Relaxed structures from a DFT study of interstitial N at the coincidence interface of B20 CoSi(001) with N-terminated TiN(111)

They can include metastable forms and reference structures, such as a clean host or a free molecule. Learned potentials proposed many of the starting structures, and made any amorphous part.

A slab (Co72N61Si72Ti45, net moment 2.5 μB), relaxed in r2SCAN with the first 54 atoms held:
250
Lattice="8.7644 0 0 -4.3822 13.1466 0 0 0 33.54" pbc="T T F"
Ti 0.09 1.75 12.358
Ti 4.493 4.379 12.439
Ti 5.977 6.956 12.363
Ti 0.124 12.297 12.391
Ti 3.074 1.722 12.526
Ti 6.015 1.684 12.485
Ti -1.369 4.309 12.524
Ti 1.597 4.384 12.499
Ti 3.064 6.923 12.493
Ti 0.034 7.047 12.517
Ti 1.582 9.596 12.526
Ti 4.477 9.56 12.533
Ti -2.784 12.291 12.535
Ti -1.312 9.662 12.608
Ti 3.059 12.15 12.653
N 1.532 2.603 13.435
N 5.948 5.239 13.408
N 1.576 13.132 13.424
N 3.077 0.031 13.474
N 4.574 2.638 13.506
N 7.462 2.602 13.509
N 3.011 5.203 13.504
N 0.084 5.272 13.478
N 4.559 7.703 13.53
N 0.142 0.105 13.58
N -1.406 7.953 13.558
N 3.033 10.432 13.644
N 0.186 10.664 13.57
N 1.567 7.877 13.677
N -2.846 10.471 13.704
Co 2.188 0.262 15.104
Si 5.294 2.733 15.118
Si 1.304 2.799 15.143
Si 5.327 7.133 15.095
Co -2.133 9.058 15.113
Co 2.132 9.245 15.105
Si 0.887 11.247 15.142
Co 6.234 0.248 15.21
Si -0.209 4.94 15.222
Co 2.172 4.979 15.244
Co 6.237 5.01 15.233
Si 1.281 7.085 15.272
Si -3.098 11.272 15.275
Si 8.546 0.301 15.36
Co 7.627 2.656 15.5
Co 3.392 11.308 16.004
Si 4.17 0.264 16.083
Si 4.188 4.735 16.123
Si -0.113 9.065 16.114
Si 4.215 9.076 16.132
Co -0.956 6.961 16.166
Co 3.294 2.582 16.253
Co 3.347 6.999 16.317
Co -1.056 11.274 16.318
N 0.122 0.021 6.531
N 3.042 0.026 6.529
N 5.965 0.025 6.524
N 1.582 2.661 6.504
N 4.502 2.661 6.503
N 7.426 2.661 6.5
N 0.123 5.304 6.514
N 3.039 5.304 6.512
N 5.963 5.306 6.503
N -1.339 7.935 6.531
N 1.583 7.93 6.54
N 4.499 7.934 6.536
N -2.802 10.55 6.549
N 0.122 10.549 6.544
N 3.043 10.546 6.552
Ti 1.579 0.946 7.275
Ti 4.505 0.944 7.272
Ti 7.427 0.946 7.271
Ti 0.122 3.582 7.26
Ti 3.042 3.583 7.263
Ti 5.963 3.582 7.252
Ti -1.34 6.212 7.279
Ti 1.581 6.21 7.294
Ti 4.503 6.208 7.279
Ti -2.804 8.829 7.312
Ti 0.123 8.83 7.309
Ti 3.042 8.832 7.323
Ti -1.34 11.456 7.306
Ti 1.583 11.459 7.309
Ti 4.502 11.454 7.323
N 0.121 1.744 8.816
N 3.042 1.745 8.82
N 5.964 1.741 8.814
N -1.342 4.372 8.8
N 1.583 4.371 8.813
N 4.5 4.38 8.802
N 0.119 7.015 8.837
N 3.034 7.011 8.837
N 5.969 7.016 8.82
N 0.123 12.251 8.842
N 3.047 12.251 8.844
N -1.337 9.64 8.859
N 1.577 9.633 8.869
N 4.504 9.639 8.858
N -2.802 12.255 8.855
Ti 3.028 0 9.935
Ti 1.578 2.637 9.912
Ti 4.504 2.636 9.935
Ti 7.42 2.666 9.882
Ti 3.038 5.276 9.928
Ti 5.96 5.293 9.919
Ti 1.61 13.14 9.945
Ti 0.119 5.291 9.973
Ti -1.337 7.916 9.954
Ti 1.584 7.895 10.007
Ti 4.485 7.901 9.986
Ti -2.807 10.496 10.02
Ti 0.127 10.52 9.97
Ti 3.053 10.496 10.022
Ti -4.267 13.12 9.984
N 0.106 3.503 11.142
N 5.969 3.494 11.139
N 1.592 0.863 11.187
N 4.505 0.898 11.166
N 7.428 0.865 11.156
N 3.038 3.496 11.169
N -1.325 6.144 11.161
N 1.559 6.131 11.203
N 4.488 6.108 11.163
N -2.799 8.778 11.224
N 0.11 8.78 11.246
N -1.351 11.396 11.216
N 1.608 11.383 11.21
N 3.036 8.729 11.258
N 4.5 11.371 11.272
Co 1.008 1.595 17.076
Co 5.558 1.698 17.279
Si 6.506 3.892 17.303
Si 1.96 3.914 17.409
Co 1.144 6.014 17.41
Si -2.33 8.252 17.446
Co -3.235 10.38 17.393
Co 1.186 10.422 17.411
Si 2.046 12.642 17.381
Si -2.401 12.692 17.404
Co 5.55 6.048 17.46
Si 2.024 8.308 17.49
Si 7.749 1.697 18.06
Si -0.957 6.025 18.233
Si 3.408 1.667 18.256
Co 4.327 3.822 18.328
Si 3.411 6.059 18.332
Si -0.954 10.437 18.34
Si 3.385 10.483 18.254
Co -0.092 12.607 18.331
Co 4.275 12.584 18.305
Co -0.115 3.783 18.351
Co -0.087 8.189 18.353
Co 4.299 8.219 18.368
Co 6.479 0.381 19.539
Co 2.059 0.378 19.565
Si 1.199 2.482 19.61
Si 5.616 2.484 19.591
Co 2.075 4.724 19.588
Co 6.478 4.724 19.557
Co -2.298 9.123 19.61
Co 2.082 9.139 19.622
Si -3.173 11.277 19.644
Si 1.22 11.286 19.646
Si 1.216 6.872 19.668
Si 5.609 6.88 19.669
Si 4.223 0.324 20.448
Si 8.595 0.331 20.427
Co 3.342 2.548 20.48
Co 7.72 2.561 20.485
Si -0.152 4.688 20.466
Si 4.226 4.682 20.468
Co -1.026 6.917 20.522
Co 3.354 6.926 20.532
Si -0.156 9.068 20.488
Si 4.22 9.086 20.482
Co -1.027 11.325 20.52
Co 3.353 11.329 20.506
Co 1.157 1.636 21.775
Co 5.548 1.636 21.763
Si 2.034 3.867 21.844
Si 6.419 3.867 21.841
Co 1.166 6.006 21.806
Co 5.543 6.001 21.79
Si -2.343 8.254 21.845
Co -3.222 10.403 21.788
Co 1.162 10.405 21.791
Si -2.354 12.647 21.828
Si 2.037 12.651 21.821
Si 2.036 8.254 21.854
Si 3.405 1.684 22.635
Si 7.785 1.684 22.634
Si 3.404 10.454 22.648
Co -0.109 3.824 22.712
Co 4.271 3.824 22.709
Si -0.972 6.059 22.66
Si 3.403 6.061 22.673
Co -0.102 8.204 22.717
Co 4.276 8.21 22.712
Si -0.974 10.452 22.651
Co -0.106 12.598 22.691
Co 4.274 12.601 22.693
Co 2.095 0.376 23.972
Co 6.474 0.373 23.968
Si 1.196 2.5 24.04
Si 5.584 2.506 24.04
Co 2.094 4.745 24.015
Co 6.471 4.754 23.983
Si 5.593 6.9 24.043
Co -2.28 9.146 23.974
Co 2.099 9.137 23.989
Si -3.176 11.284 24.041
Si 1.205 11.28 24.044
Si 1.208 6.884 24.082
Si 4.217 0.302 24.855
Si 8.598 0.31 24.854
Co 3.331 2.537 24.878
Co 7.712 2.527 24.867
Si -0.169 4.691 24.881
Si 4.221 4.693 24.879
Co -1.044 6.919 24.869
Co 3.346 6.933 24.905
Si -0.157 9.069 24.871
Si 4.227 9.087 24.858
Co -1.041 11.3 24.866
Co 3.341 11.309 24.859
Co 5.565 1.596 26.136
Co 5.595 6.007 26.143
Co -3.175 10.382 26.142
Co 1.206 10.377 26.146
Co 1.194 1.596 26.159
Co 1.194 5.963 26.21
Si 1.991 3.738 26.413
Si 6.418 3.844 26.378
Si -2.28 8.248 26.409
Si -2.306 12.595 26.418
Si 2.073 12.605 26.408
Si 2.1 8.254 26.471
Si 3.431 1.551 27.039
Si 7.797 1.577 27.029
Co 4.283 3.722 27.016
Co -0.207 3.758 26.997
Co -0.104 8.17 26.992
Co 4.309 8.255 27.01
Si -0.935 10.371 27.03
Si 3.436 10.405 27.026
Co -0.117 12.531 26.976
Co 4.263 12.55 26.978
Si -0.973 6.006 27.057
Si 3.607 6.179 27.139
N 2.668 4.833 27.615

A slab (Co72N61Si72Ti45, net moment 2 μB), relaxed in r2SCAN with the first 54 atoms held:
250
Lattice="8.7644 0 0 -4.3822 13.1466 0 0 0 33.54" pbc="T T F"
Ti 0.09 1.75 12.358
Ti 4.493 4.379 12.439
Ti 5.977 6.956 12.363
Ti 0.124 12.297 12.391
Ti 3.074 1.722 12.526
Ti 6.015 1.684 12.485
Ti -1.369 4.309 12.524
Ti 1.597 4.384 12.499
Ti 3.064 6.923 12.493
Ti 0.034 7.047 12.517
Ti 1.582 9.596 12.526
Ti 4.477 9.56 12.533
Ti -2.784 12.291 12.535
Ti -1.312 9.662 12.608
Ti 3.059 12.15 12.653
N 1.532 2.603 13.435
N 5.948 5.239 13.408
N 1.576 13.132 13.424
N 3.077 0.031 13.474
N 4.574 2.638 13.506
N 7.462 2.602 13.509
N 3.011 5.203 13.504
N 0.084 5.272 13.478
N 4.559 7.703 13.53
N 0.142 0.105 13.58
N -1.406 7.953 13.558
N 3.033 10.432 13.644
N 0.186 10.664 13.57
N 1.567 7.877 13.677
N -2.846 10.471 13.704
Co 2.188 0.262 15.104
Si 5.294 2.733 15.118
Si 1.304 2.799 15.143
Si 5.327 7.133 15.095
Co -2.133 9.058 15.113
Co 2.132 9.245 15.105
Si 0.887 11.247 15.142
Co 6.234 0.248 15.21
Si -0.209 4.94 15.222
Co 2.172 4.979 15.244
Co 6.237 5.01 15.233
Si 1.281 7.085 15.272
Si -3.098 11.272 15.275
Si 8.546 0.301 15.36
Co 7.627 2.656 15.5
Co 3.392 11.308 16.004
Si 4.17 0.264 16.083
Si 4.188 4.735 16.123
Si -0.113 9.065 16.114
Si 4.215 9.076 16.132
Co -0.956 6.961 16.166
Co 3.294 2.582 16.253
Co 3.347 6.999 16.317
Co -1.056 11.274 16.318
N 0.122 10.549 4.39
N 0.121 10.633 5.48
N 0.123 0.01 6.502
N 1.587 2.644 6.493
N 4.504 2.626 6.504
N 7.423 2.645 6.488
N 0.124 5.286 6.496
N 3.05 5.287 6.494
N 5.956 5.29 6.486
N 4.503 7.939 6.534
N -1.298 7.94 6.561
N 1.549 7.935 6.567
N -2.741 10.557 6.559
N 2.984 10.554 6.561
N -1.335 13.106 6.568
N 1.58 13.104 6.566
Ti 1.573 0.943 7.279
Ti 4.505 0.917 7.299
Ti 7.436 0.945 7.274
Ti 0.124 3.564 7.259
Ti 3.05 3.563 7.264
Ti 5.958 3.564 7.255
Ti -1.351 6.165 7.272
Ti 1.596 6.162 7.286
Ti 4.504 6.207 7.279
Ti -2.788 8.822 7.319
Ti 3.032 8.824 7.325
Ti 4.503 11.447 7.287
Ti -1.464 11.517 7.549
Ti 0.125 8.599 7.575
Ti 1.708 11.521 7.55
N 0.122 1.737 8.788
N 3.044 1.738 8.813
N 5.965 1.735 8.806
N -1.343 4.378 8.774
N 1.585 4.374 8.786
N 4.501 4.375 8.786
N 0.121 7.024 8.797
N 3.038 7.008 8.826
N 5.965 7.014 8.812
N 1.566 9.646 8.833
N -1.32 9.656 8.82
N 0.125 12.224 8.818
N 3.055 12.244 8.797
N -2.808 12.252 8.802
N 4.505 9.629 8.854
Ti 1.58 2.633 9.912
Ti 4.505 2.641 9.937
Ti 7.421 2.659 9.886
Ti 3.038 5.269 9.927
Ti 5.963 5.292 9.918
Ti 3.057 0.019 9.98
Ti 5.967 0.011 9.987
Ti 0.115 5.305 9.963
Ti -1.367 7.934 10.004
Ti 1.608 7.904 10.045
Ti 4.482 7.888 9.973
Ti -2.8 10.464 10.04
Ti 0.124 10.518 10.003
Ti 3.053 10.464 10.044
Ti -4.264 13.094 9.974
N 0.107 3.506 11.13
N 5.974 3.497 11.134
N 1.585 0.865 11.187
N 4.506 0.911 11.183
N 7.437 0.874 11.153
N 3.034 3.498 11.163
N -1.324 6.135 11.162
N 1.56 6.128 11.202
N 4.488 6.106 11.16
N -2.809 8.772 11.241
N -1.357 11.391 11.221
N 1.615 11.38 11.216
N 3.046 8.723 11.271
N 0.109 8.781 11.253
N 4.499 11.375 11.277
Co 1.008 1.594 17.076
Co 5.558 1.697 17.278
Si 6.506 3.893 17.302
Si 1.96 3.914 17.408
Co 1.143 6.014 17.409
Si -2.33 8.253 17.446
Co -3.235 10.379 17.393
Co 1.186 10.422 17.412
Si 2.045 12.641 17.381
Si -2.401 12.691 17.404
Co 5.55 6.049 17.459
Si 2.023 8.308 17.489
Si 7.748 1.696 18.059
Si -0.957 6.025 18.232
Si 3.408 1.666 18.255
Co -0.116 3.781 18.35
Co 4.329 3.82 18.327
Si 3.411 6.058 18.331
Si -0.956 10.437 18.341
Si 3.385 10.483 18.254
Co -0.092 12.606 18.332
Co 4.274 12.584 18.307
Co -0.088 8.19 18.352
Co 4.299 8.219 18.368
Co 6.48 0.38 19.541
Co 2.059 0.376 19.566
Si 1.199 2.479 19.608
Si 5.617 2.482 19.591
Co 2.075 4.724 19.586
Co 6.479 4.723 19.555
Co -2.3 9.123 19.611
Co 2.081 9.14 19.622
Si -3.174 11.276 19.647
Si 1.219 11.287 19.648
Si 1.216 6.873 19.664
Si 5.61 6.88 19.668
Si 8.596 0.328 20.43
Si 4.223 0.322 20.45
Co 3.343 2.544 20.479
Co 7.721 2.559 20.487
Si -0.153 4.687 20.462
Si 4.228 4.681 20.464
Co -1.026 6.919 20.52
Co 3.353 6.928 20.528
Si -0.158 9.07 20.487
Si 4.22 9.086 20.483
Co -1.028 11.324 20.523
Co 3.353 11.328 20.509
Co 1.157 1.633 21.776
Co 5.55 1.632 21.764
Si 2.032 3.864 21.832
Si 6.419 3.865 21.84
Co 1.162 6.008 21.799
Co 5.546 6.002 21.789
Si -2.346 8.255 21.848
Si 2.034 8.257 21.85
Co -3.222 10.403 21.793
Co 1.159 10.407 21.793
Si -2.355 12.645 21.831
Si 2.037 12.65 21.826
Si 3.406 1.682 22.636
Si 7.787 1.682 22.638
Co -0.108 3.821 22.705
Co 4.273 3.82 22.699
Si -0.975 6.059 22.656
Si 3.408 6.06 22.657
Co -0.108 8.209 22.715
Co 4.275 8.209 22.712
Si -0.979 10.451 22.658
Si 3.404 10.454 22.653
Co -0.106 12.597 22.698
Co 4.274 12.598 22.698
Co 2.094 0.374 23.974
Co 6.476 0.373 23.976
Si 1.203 2.508 24.047
Si 5.585 2.507 24.044
Co 2.094 4.749 23.98
Co 6.475 4.75 23.982
Co -2.288 9.136 23.987
Co 2.093 9.14 23.985
Si 1.204 6.89 24.056
Si 5.586 6.891 24.055
Si -3.18 11.278 24.051
Si 1.203 11.281 24.052
Si 4.219 0.309 24.861
Si 8.6 0.309 24.861
Co 3.338 2.534 24.868
Co 7.719 2.534 24.871
Si -0.162 4.687 24.866
Si 4.221 4.686 24.864
Co -1.044 6.915 24.878
Co 3.339 6.915 24.877
Si -0.164 9.072 24.871
Si 4.219 9.072 24.869
Co -1.045 11.303 24.875
Co 3.338 11.302 24.875
Co 1.198 1.602 26.149
Co 5.58 1.603 26.148
Co 1.198 5.983 26.155
Co 5.58 5.983 26.155
Co -3.186 10.37 26.154
Co 1.197 10.37 26.154
Si 2.07 3.836 26.414
Si 6.452 3.837 26.415
Si -2.314 8.222 26.417
Si 2.068 8.221 26.417
Si -2.314 12.605 26.416
Si 2.069 12.606 26.414
Si 3.438 1.605 27.033
Si 7.82 1.605 27.034
Co -0.125 3.777 26.989
Co 4.257 3.777 26.989
Si -0.944 5.984 27.039
Si 3.438 5.985 27.038
Co -0.126 8.161 26.993
Co 4.256 8.161 26.992
Si -0.945 10.371 27.038
Si 3.437 10.371 27.038
Co -0.125 12.545 26.988
Co 4.256 12.545 26.988

A slab (Co72N61Si72Ti45, net moment 1.7 μB), relaxed in r2SCAN with the first 54 atoms held:
250
Lattice="8.7644 0 0 -4.3822 13.1466 0 0 0 33.54" pbc="T T F"
Ti 0.09 1.75 12.358
Ti 4.493 4.379 12.439
Ti 5.977 6.956 12.363
Ti 0.124 12.297 12.391
Ti 3.074 1.722 12.526
Ti 6.015 1.684 12.485
Ti -1.369 4.309 12.524
Ti 1.597 4.384 12.499
Ti 3.064 6.923 12.493
Ti 0.034 7.047 12.517
Ti 1.582 9.596 12.526
Ti 4.477 9.56 12.533
Ti -2.784 12.291 12.535
Ti -1.312 9.662 12.608
Ti 3.059 12.15 12.653
N 1.532 2.603 13.435
N 5.948 5.239 13.408
N 1.576 13.132 13.424
N 3.077 0.031 13.474
N 4.574 2.638 13.506
N 7.462 2.602 13.509
N 3.011 5.203 13.504
N 0.084 5.272 13.478
N 4.559 7.703 13.53
N 0.142 0.105 13.58
N -1.406 7.953 13.558
N 3.033 10.432 13.644
N 0.186 10.664 13.57
N 1.567 7.877 13.677
N -2.846 10.471 13.704
Co 2.188 0.262 15.104
Si 5.294 2.733 15.118
Si 1.304 2.799 15.143
Si 5.327 7.133 15.095
Co -2.133 9.058 15.113
Co 2.132 9.245 15.105
Si 0.887 11.247 15.142
Co 6.234 0.248 15.21
Si -0.209 4.94 15.222
Co 2.172 4.979 15.244
Co 6.237 5.01 15.233
Si 1.281 7.085 15.272
Si -3.098 11.272 15.275
Si 8.546 0.301 15.36
Co 7.627 2.656 15.5
Co 3.392 11.308 16.004
Si 4.17 0.264 16.083
Si 4.188 4.735 16.123
Si -0.113 9.065 16.114
Si 4.215 9.076 16.132
Co -0.956 6.961 16.166
Co 3.294 2.582 16.253
Co 3.347 6.999 16.317
Co -1.056 11.274 16.318
N 0.122 0.021 6.53
N 3.042 0.026 6.529
N 5.965 0.025 6.524
N 1.582 2.662 6.504
N 4.502 2.662 6.503
N 7.426 2.662 6.5
N 0.123 5.305 6.514
N 3.039 5.304 6.512
N 5.963 5.306 6.503
N -1.339 7.935 6.531
N 1.583 7.931 6.539
N 4.499 7.934 6.536
N -2.802 10.55 6.549
N 0.122 10.549 6.544
N 3.043 10.546 6.552
Ti 1.579 0.946 7.275
Ti 4.505 0.944 7.272
Ti 7.428 0.946 7.271
Ti 0.122 3.582 7.26
Ti 3.043 3.583 7.263
Ti 5.963 3.583 7.252
Ti -1.34 6.212 7.279
Ti 1.581 6.21 7.294
Ti 4.503 6.208 7.279
Ti -2.804 8.83 7.311
Ti 0.123 8.83 7.309
Ti 3.042 8.832 7.323
Ti -1.34 11.456 7.306
Ti 1.583 11.459 7.309
Ti 4.502 11.455 7.323
N 0.121 1.745 8.816
N 3.042 1.745 8.82
N 5.964 1.741 8.814
N -1.342 4.372 8.8
N 1.583 4.371 8.813
N 4.5 4.38 8.802
N 0.119 7.015 8.837
N 3.034 7.011 8.837
N 5.969 7.016 8.82
N 0.123 12.251 8.841
N 3.046 12.251 8.844
N -1.337 9.64 8.859
N 1.577 9.633 8.869
N 4.504 9.639 8.858
N -2.802 12.255 8.854
Ti 3.028 0 9.935
Ti 1.578 2.637 9.912
Ti 4.504 2.636 9.935
Ti 7.42 2.666 9.882
Ti 3.038 5.276 9.928
Ti 5.96 5.293 9.919
Ti 1.61 13.14 9.945
Ti 0.119 5.291 9.973
Ti -1.337 7.916 9.954
Ti 1.584 7.895 10.007
Ti 4.485 7.902 9.986
Ti -2.807 10.496 10.019
Ti 0.127 10.52 9.97
Ti 3.053 10.496 10.022
Ti -4.267 13.12 9.984
N 0.106 3.503 11.142
N 5.969 3.494 11.139
N 1.592 0.863 11.187
N 4.505 0.898 11.166
N 7.428 0.865 11.156
N 3.038 3.496 11.169
N -1.326 6.144 11.161
N 1.559 6.131 11.203
N 4.488 6.108 11.163
N -2.799 8.778 11.224
N 0.11 8.78 11.246
N -1.351 11.396 11.216
N 1.608 11.383 11.21
N 3.036 8.729 11.258
N 4.5 11.371 11.272
Co 1.009 1.594 17.076
Co 5.558 1.698 17.279
Si 6.507 3.892 17.302
Si 1.96 3.914 17.408
Co 1.144 6.014 17.409
Si -2.329 8.254 17.446
Co -3.235 10.38 17.394
Co 1.186 10.422 17.412
Si 2.045 12.641 17.381
Si -2.401 12.691 17.405
Co 5.551 6.049 17.459
Si 2.024 8.309 17.489
Si 7.749 1.696 18.058
Si -0.956 6.026 18.232
Si 3.408 1.666 18.255
Co 4.329 3.821 18.326
Si 3.413 6.059 18.331
Si -0.956 10.438 18.342
Si 3.385 10.485 18.255
Co -0.091 12.606 18.332
Co 4.275 12.584 18.307
Co -0.114 3.781 18.351
Co -0.087 8.191 18.353
Co 4.299 8.221 18.369
Co 6.482 0.379 19.542
Co 2.06 0.374 19.567
Si 1.201 2.479 19.607
Si 5.618 2.482 19.588
Co 2.077 4.724 19.584
Co 6.48 4.723 19.554
Co -2.301 9.125 19.612
Co 2.08 9.142 19.623
Si -3.174 11.277 19.649
Si 1.216 6.874 19.664
Si 5.61 6.88 19.666
Si 1.219 11.287 19.651
Si 4.223 0.321 20.449
Si 8.597 0.326 20.431
Co 3.345 2.546 20.478
Co 7.721 2.559 20.485
Si -0.152 4.688 20.46
Si 4.23 4.68 20.464
Co -1.026 6.921 20.52
Co 3.354 6.928 20.528
Si -0.157 9.074 20.487
Si 4.219 9.09 20.484
Co -1.028 11.324 20.524
Co 3.354 11.329 20.512
Co 1.156 1.632 21.773
Co 5.549 1.632 21.757
Si 2.037 3.865 21.83
Si 6.42 3.862 21.84
Co 1.163 6.009 21.797
Co 5.545 6.001 21.788
Si -2.349 8.257 21.843
Co -3.23 10.408 21.799
Co 1.158 10.411 21.802
Si -2.356 12.644 21.836
Si 2.038 12.649 21.826
Si 2.035 8.261 21.85
Si 3.413 1.681 22.635
Si 7.788 1.688 22.636
Co -0.105 3.824 22.702
Co 4.281 3.816 22.702
Si -0.975 6.059 22.651
Si 3.411 6.062 22.656
Co -0.105 8.21 22.71
Co 4.271 8.212 22.709
Si -0.98 10.457 22.66
Si 3.399 10.465 22.67
Co -0.101 12.598 22.695
Co 4.272 12.594 22.718
Co 2.099 0.383 23.969
Co 6.481 0.381 23.951
Si 1.213 2.514 24.033
Co 6.472 4.749 23.977
Co 2.102 4.756 23.974
Co -2.297 9.132 23.969
Co 2.101 9.146 23.985
Si 5.583 2.491 24.074
Si 1.208 6.895 24.051
Si 5.585 6.893 24.051
Si -3.195 11.279 24.067
Si 1.213 11.299 24.081
Si 4.238 0.304 24.865
Si 8.582 0.334 24.875
Co 3.352 2.53 24.864
Co 7.715 2.551 24.864
Si -0.159 4.698 24.855
Si 4.225 4.686 24.862
Co -1.048 6.911 24.865
Co 3.342 6.927 24.88
Si -0.182 9.065 24.856
Si 4.225 9.077 24.86
Co -1.058 11.301 24.862
Co 3.325 11.334 24.958
Co 1.218 1.639 26.128
Co 1.207 5.99 26.146
Co 5.581 5.982 26.149
Co 1.152 10.324 26.128
Co 5.623 1.536 26.219
Co -3.208 10.364 26.151
Si -2.321 12.63 26.342
Si 6.465 3.833 26.434
Si 2.085 3.851 26.399
Si -2.322 8.227 26.407
Si 2.061 8.21 26.437
Si 2.045 12.48 26.825
Si 3.446 1.606 27.026
Si 7.853 1.68 27.032
Co -0.102 3.815 26.975
Co 4.27 3.772 26.984
Si -0.944 5.989 27.027
Si 3.441 5.979 27.035
Co 4.258 8.15 27.009
Co -0.137 8.15 26.975
Si -0.986 10.346 27.022
Co -0.18 12.529 26.975
Co 4.344 12.659 27.031
Si 3.43 10.3 27.113
N 3.057 11.709 28.07
